Relaxed point defects in InAlO3 (P63/mmc)

Each is one defect in a periodic cell, named by the atoms that it adds and removes. Nearby atoms may have rearranged, and its site needn't be the most stable one. Unless it was free, the lattice is the bulk crystal's, which may come from another functional.

One interstitial Mn atom (Al18In18MnO54, charge +3, atomic moments summing to 3.8 μB), loosely relaxed in r2SCAN:
91
Lattice="9.7531 0 0 4.8765 8.4464 0 0 0 11.8731" pbc="T T T"
In 6.515 -0.001 0.049
In 4.921 2.834 0.002
In 8.124 2.818 0.045
In 6.51 5.586 0.008
In 9.76 5.622 0.048
In 3.262 5.626 0.079
O 9.93 1.767 1.064
O 3.205 1.918 1.073
O 6.512 1.879 1.123
O 11.377 4.605 1.087
O 4.902 4.678 1.125
O 8.131 4.682 1.124
O 6.438 7.539 1.077
O 13.076 7.549 1.088
O 9.664 7.557 1.095
Mn 1.709 0.894 1.669
O 3.019 0.133 2.902
O 8.16 2.793 2.931
O 3.25 5.627 2.925
O 9.773 5.626 2.94
Al 9.799 7.479 2.933
O 11.389 8.427 2.938
O 0.071 0.039 3.02
Al 6.521 1.863 2.989
O 1.625 2.713 3.009
O 4.903 2.818 2.985
Al 4.881 4.688 2.991
Al 8.146 4.68 2.989
Al 11.387 4.682 2.952
O 6.511 5.607 2.979
Al 13.013 7.501 2.954
Al 9.685 1.908 3.186
Al 3.345 1.992 3.177
Al 6.442 7.37 3.176
O 6.529 1.88 4.844
O 8.134 4.666 4.843
O 11.39 4.651 4.806
O 13.036 7.511 4.811
O 9.666 7.557 4.758
O 3.278 1.875 4.947
O 4.878 4.693 4.85
O 6.517 7.483 4.947
O 9.746 1.881 4.963
In 9.762 5.634 5.887
In 13.001 5.63 5.934
In 11.379 8.437 5.894
In 4.906 2.822 6.003
In 8.128 2.815 6.044
In 11.387 2.832 6.012
In 6.512 5.603 6.008
In 8.14 8.439 6.038
In 14.618 8.43 6.007
O 4.906 0.917 7.037
O 8.119 0.901 7.046
O 3.255 3.762 7.043
O 6.508 3.75 7.049
O 9.781 3.784 7.046
O 4.871 6.565 7.042
O 8.165 6.556 7.037
O 11.361 6.577 6.98
O 1.627 0.938 7.081
Al 1.64 0.932 8.902
Al 4.934 0.946 8.889
Al 8.101 0.943 8.895
O 4.897 2.814 8.887
O 8.142 2.811 8.866
Al 6.518 3.747 8.924
Al 3.294 3.784 8.891
Al 9.738 3.779 8.896
O 6.517 5.62 8.883
O 9.784 5.636 8.927
O 12.986 5.646 8.889
Al 4.875 6.522 8.891
Al 8.152 6.52 8.889
Al 11.383 6.568 8.901
O 11.392 8.421 8.923
O 1.64 2.83 9.001
O 4.874 8.431 9.002
O 8.162 8.43 8.977
O 1.654 0.924 10.785
O 4.961 0.99 10.773
O 8.076 1.002 10.782
O 6.533 3.74 10.786
O 3.356 3.804 10.766
O 9.674 3.768 10.783
O 4.891 6.456 10.766
O 8.124 6.474 10.774
O 11.387 6.567 10.842
In 8.239 8.384 11.546
In 11.407 2.926 11.552
In 14.547 8.368 11.553

One interstitial Mn atom (Al18In18MnO54, charge +1), loosely relaxed in r2SCAN:
91
Lattice="9.7531 0 0 4.8765 8.4464 0 0 0 11.8731" pbc="T T T"
In 6.503 0.003 0.003
In 3.253 5.631 0
In 9.752 5.631 0.003
O 6.501 1.884 1.098
O 4.881 4.689 1.098
O 8.122 4.689 1.098
O 11.379 4.674 1.077
O 9.736 7.518 1.077
O 13.021 7.517 1.077
O 3.294 1.902 1.15
O 9.707 1.904 1.151
O 6.504 7.456 1.152
Mn 1.624 0.938 1.857
O 0.038 0.023 2.939
O 3.213 0.021 2.941
O 1.622 2.773 2.938
Al 11.377 4.695 2.939
Al 9.755 7.506 2.938
Al 12.999 7.505 2.939
O 6.501 0 2.95
Al 6.501 1.877 2.977
O 4.914 2.837 3.002
O 8.087 2.837 3.003
Al 4.876 4.692 2.977
Al 8.126 4.692 2.977
O 3.25 5.63 2.952
O 6.5 5.585 3.002
O 9.752 5.63 2.951
Al 3.349 1.932 3.077
Al 9.654 1.933 3.078
Al 6.501 7.394 3.077
O 11.378 4.661 4.81
O 9.727 7.523 4.81
O 13.031 7.524 4.81
O 3.264 1.886 4.886
O 6.502 1.87 4.853
O 9.738 1.886 4.887
O 4.871 4.696 4.853
O 8.133 4.696 4.852
O 6.501 7.491 4.886
In 9.758 5.635 5.908
In 13 5.634 5.908
In 11.378 8.443 5.911
In 4.885 2.82 5.974
In 8.119 2.822 5.974
In 11.379 2.826 5.977
In 6.503 5.623 5.974
In 8.136 8.443 5.973
In 14.623 8.443 5.976
O 1.628 0.94 7.029
O 4.889 0.931 7.03
O 8.116 0.931 7.03
O 3.251 3.772 7.03
O 6.503 3.756 7.038
O 9.756 3.772 7.03
O 4.863 6.564 7.03
O 8.144 6.566 7.03
O 11.38 6.571 7.006
Al 1.628 0.942 8.876
Al 4.889 0.941 8.897
Al 8.12 0.942 8.897
O 4.879 2.819 8.891
O 8.13 2.819 8.89
O 11.381 2.829 8.901
Al 3.258 3.766 8.897
Al 6.504 3.757 8.906
Al 9.75 3.766 8.897
O 6.505 5.634 8.89
O 9.762 5.638 8.914
O 13.001 5.638 8.915
Al 4.874 6.563 8.897
Al 8.136 6.562 8.897
Al 11.381 6.572 8.904
O 8.139 8.444 8.904
O 11.381 8.443 8.913
O 14.624 8.444 8.902
O 1.627 0.941 10.727
O 4.886 0.959 10.777
O 8.122 0.958 10.776
O 3.272 3.753 10.776
O 6.503 3.756 10.77
O 9.735 3.754 10.776
O 4.891 6.556 10.776
O 8.117 6.554 10.776
O 11.38 6.572 10.792
In 11.379 2.84 11.781
In 8.148 8.435 11.778
In 14.611 8.436 11.78
In 4.891 2.825 11.866
In 8.113 2.825 11.866
In 6.502 5.615 11.867

One interstitial Mn atom (Al18In18MnO54, charge +5, atomic moments summing to 3.8 μB), loosely relaxed in r2SCAN:
91
Lattice="9.7531 0 0 4.8765 8.4464 0 0 0 11.8731" pbc="T T T"
In 4.899 2.829 0.02
In 8.09 2.827 0.023
In 6.494 5.59 0.009
In 6.496 0.001 0.067
In 3.248 5.623 0.081
In 9.74 5.623 0.069
O 3.061 1.769 1.016
O 9.928 1.764 1.005
O 6.489 7.71 1.022
O 6.492 1.887 1.12
O 11.367 4.565 1.084
O 4.887 4.679 1.121
O 8.102 4.681 1.12
O 9.646 7.561 1.084
O 13.097 7.565 1.086
Mn 1.614 0.937 1.757
O 4.841 2.793 2.938
O 8.145 2.792 2.935
Al 11.366 4.716 2.922
O 9.754 5.634 2.924
O 12.979 5.633 2.92
O 6.492 5.651 2.945
Al 9.762 7.491 2.923
Al 12.971 7.491 2.922
O 11.367 8.425 2.932
O 0.203 0.122 2.959
O 3.03 0.116 2.959
Al 6.492 1.866 2.979
O 1.613 2.554 2.961
Al 4.862 4.687 2.979
Al 8.121 4.687 2.978
Al 3.344 1.928 3.274
Al 9.639 1.928 3.284
Al 6.492 7.384 3.266
O 6.496 1.894 4.83
O 11.369 4.586 4.757
O 4.881 4.675 4.827
O 8.105 4.672 4.829
O 9.655 7.55 4.761
O 13.086 7.551 4.757
O 3.255 1.877 5.017
O 9.727 1.877 5.025
O 6.492 7.488 5.012
In 11.371 8.439 5.842
In 9.747 5.626 5.855
In 12.994 5.628 5.85
In 4.893 2.825 6.031
In 8.093 2.825 6.043
In 6.493 5.596 6.021
In 11.372 2.838 6.081
In 8.143 8.427 6.084
In 14.599 8.426 6.086
O 11.374 6.569 6.948
O 4.924 0.91 7.048
O 8.066 0.904 7.049
O 3.249 3.806 7.049
O 9.744 3.804 7.049
O 4.825 6.531 7.047
O 8.16 6.531 7.047
O 1.619 0.936 7.097
O 6.49 3.754 7.064
Al 1.62 0.932 8.894
Al 4.907 0.941 8.891
Al 8.083 0.943 8.892
O 4.87 2.812 8.873
O 8.12 2.812 8.869
Al 3.27 3.78 8.891
Al 6.496 3.753 8.933
Al 9.717 3.786 8.892
O 6.496 5.627 8.881
O 9.779 5.647 8.919
O 12.962 5.646 8.915
Al 4.861 6.525 8.89
Al 8.135 6.522 8.892
Al 11.365 6.561 8.888
O 11.37 8.401 8.922
O 11.373 2.851 8.981
O 8.156 8.422 8.973
O 14.591 8.422 8.975
O 1.622 0.929 10.722
O 4.955 1.003 10.768
O 8.034 1.003 10.767
O 6.495 3.745 10.781
O 3.35 3.793 10.768
O 9.64 3.788 10.769
O 4.88 6.454 10.769
O 8.105 6.459 10.771
O 11.378 6.565 10.847
In 11.372 2.913 11.494
In 8.21 8.39 11.508
In 14.533 8.389 11.501

One interstitial Mn atom (Al18In18MnO54, charge +2, atomic moments summing to 4.8 μB), loosely relaxed in r2SCAN:
91
Lattice="9.7531 0 0 4.8765 8.4464 0 0 0 11.8731" pbc="T T T"
In 4.911 2.826 0.015
In 8.106 2.829 0.016
In 6.511 5.595 0.012
In 3.265 5.624 0.063
In 9.759 5.624 0.056
In 11.39 8.445 0.054
O 3.282 1.881 1.09
O 6.508 1.878 1.123
O 9.732 1.888 1.072
O 11.386 4.62 1.089
O 4.895 4.682 1.125
O 8.128 4.685 1.122
O 6.513 7.474 1.088
O 9.714 7.53 1.091
O 13.071 7.538 1.089
Mn 1.615 0.937 1.581
O 3.249 5.629 2.943
O 9.767 5.626 2.947
O 11.387 8.431 2.949
O 0.074 0.037 2.997
O 3.199 0.025 2.995
Al 6.51 1.865 2.995
O 1.627 2.728 2.996
O 4.905 2.819 2.997
O 8.114 2.819 2.991
Al 4.88 4.688 2.994
Al 8.14 4.687 2.994
Al 11.385 4.679 2.964
O 6.51 5.599 3
Al 9.758 7.502 2.965
Al 13.018 7.506 2.963
Al 3.355 1.918 3.113
Al 9.663 1.927 3.132
Al 6.517 7.391 3.117
O 11.389 4.658 4.821
O 9.739 7.514 4.822
O 13.038 7.514 4.821
O 3.276 1.878 4.915
O 6.513 1.867 4.862
O 9.739 1.884 4.928
O 4.878 4.689 4.859
O 8.142 4.686 4.861
O 6.512 7.483 4.918
In 3.255 5.629 5.93
In 9.77 5.63 5.926
In 11.388 8.432 5.925
In 1.637 2.82 5.977
In 4.896 2.816 5.992
In 8.123 2.819 6.012
In 6.511 5.612 5.992
In 4.877 8.433 5.978
In 8.148 8.435 5.981
O 4.89 0.918 7.041
O 8.136 0.913 7.043
O 3.248 3.756 7.042
O 6.505 3.752 7.047
O 9.781 3.761 7.043
O 4.874 6.572 7.042
O 8.152 6.57 7.041
O 11.39 6.565 7.003
O 1.634 0.934 7.064
Al 1.639 0.934 8.897
Al 4.918 0.941 8.892
Al 8.103 0.943 8.89
O 4.892 2.812 8.887
O 8.134 2.816 8.876
Al 3.287 3.773 8.892
Al 6.511 3.75 8.917
Al 9.741 3.777 8.891
O 6.516 5.623 8.888
O 9.783 5.64 8.901
O 13.001 5.636 8.899
Al 4.881 6.531 8.891
Al 8.149 6.535 8.891
Al 11.392 6.564 8.905
O 11.388 8.422 8.902
O 1.638 2.819 8.992
O 4.882 8.439 8.992
O 8.145 8.439 8.982
O 1.64 0.931 10.817
O 4.954 0.976 10.768
O 8.063 0.983 10.762
O 6.511 3.749 10.781
O 3.336 3.79 10.768
O 9.686 3.791 10.762
O 4.889 6.479 10.766
O 8.136 6.485 10.767
O 11.393 6.563 10.825
In 11.387 2.932 11.596
In 8.242 8.38 11.619
In 14.531 8.382 11.592

One interstitial Mn atom (Al18In18MnO54, charge +4, atomic moments summing to 2.9 μB), loosely relaxed in r2SCAN:
91
Lattice="9.7531 0 0 4.8765 8.4464 0 0 0 11.8731" pbc="T T T"
In 4.915 2.826 0.007
In 8.112 2.826 0.023
In 6.513 5.593 0.011
In 3.261 5.626 0.069
In 9.765 5.626 0.058
In 11.39 8.439 0.058
O 3.077 1.769 1.037
O 9.936 1.767 1.033
O 6.503 7.711 1.033
O 6.507 1.887 1.121
O 11.387 4.565 1.089
O 4.907 4.674 1.12
O 8.122 4.682 1.122
O 9.66 7.56 1.097
O 13.117 7.563 1.087
Mn 1.63 0.933 1.765
O 4.861 2.794 2.947
O 8.153 2.798 2.939
Al 11.391 4.71 2.924
O 3.25 5.629 2.917
O 6.511 5.65 2.946
O 9.78 5.624 2.929
Al 9.808 7.474 2.925
Al 12.995 7.487 2.924
O 11.395 8.422 2.927
O 0.212 0.114 2.968
O 3.022 0.128 2.964
Al 6.509 1.861 2.983
O 1.629 2.565 2.967
Al 4.88 4.687 2.983
Al 8.143 4.691 2.983
Al 3.359 1.931 3.268
Al 9.652 1.932 3.267
Al 6.505 7.382 3.27
O 6.512 1.885 4.832
O 11.392 4.587 4.757
O 4.897 4.681 4.832
O 8.124 4.678 4.832
O 13.099 7.547 4.757
O 9.671 7.555 4.75
O 3.273 1.879 5.007
O 9.742 1.881 5.007
O 6.509 7.484 5.009
In 3.256 5.628 5.874
In 9.768 5.629 5.863
In 11.388 8.435 5.864
In 4.907 2.822 6.034
In 8.116 2.823 6.045
In 6.512 5.601 6.038
In 11.387 2.836 6.072
In 8.157 8.43 6.076
In 14.616 8.429 6.073
O 11.385 6.566 6.945
O 4.928 0.91 7.041
O 8.095 0.906 7.043
O 3.262 3.795 7.043
O 9.766 3.801 7.042
O 4.846 6.542 7.044
O 8.181 6.541 7.041
O 1.633 0.936 7.094
O 6.509 3.75 7.057
Al 1.638 0.935 8.894
Al 4.936 0.943 8.889
Al 8.087 0.944 8.89
O 4.893 2.813 8.879
O 8.137 2.814 8.869
Al 6.515 3.749 8.929
Al 3.297 3.789 8.89
Al 9.731 3.79 8.89
O 6.516 5.622 8.876
O 9.792 5.645 8.93
O 12.986 5.644 8.922
Al 4.871 6.515 8.891
Al 8.155 6.519 8.89
Al 11.389 6.565 8.893
O 11.388 8.41 8.929
O 11.391 2.85 8.984
O 8.171 8.425 8.977
O 14.609 8.424 8.985
O 1.638 0.933 10.73
O 4.962 1.001 10.78
O 8.058 1.009 10.778
O 6.517 3.747 10.787
O 3.362 3.784 10.779
O 9.661 3.781 10.779
O 4.909 6.458 10.778
O 8.117 6.465 10.78
O 11.391 6.564 10.859
In 11.388 2.909 11.51
In 8.221 8.392 11.522
In 14.553 8.392 11.506
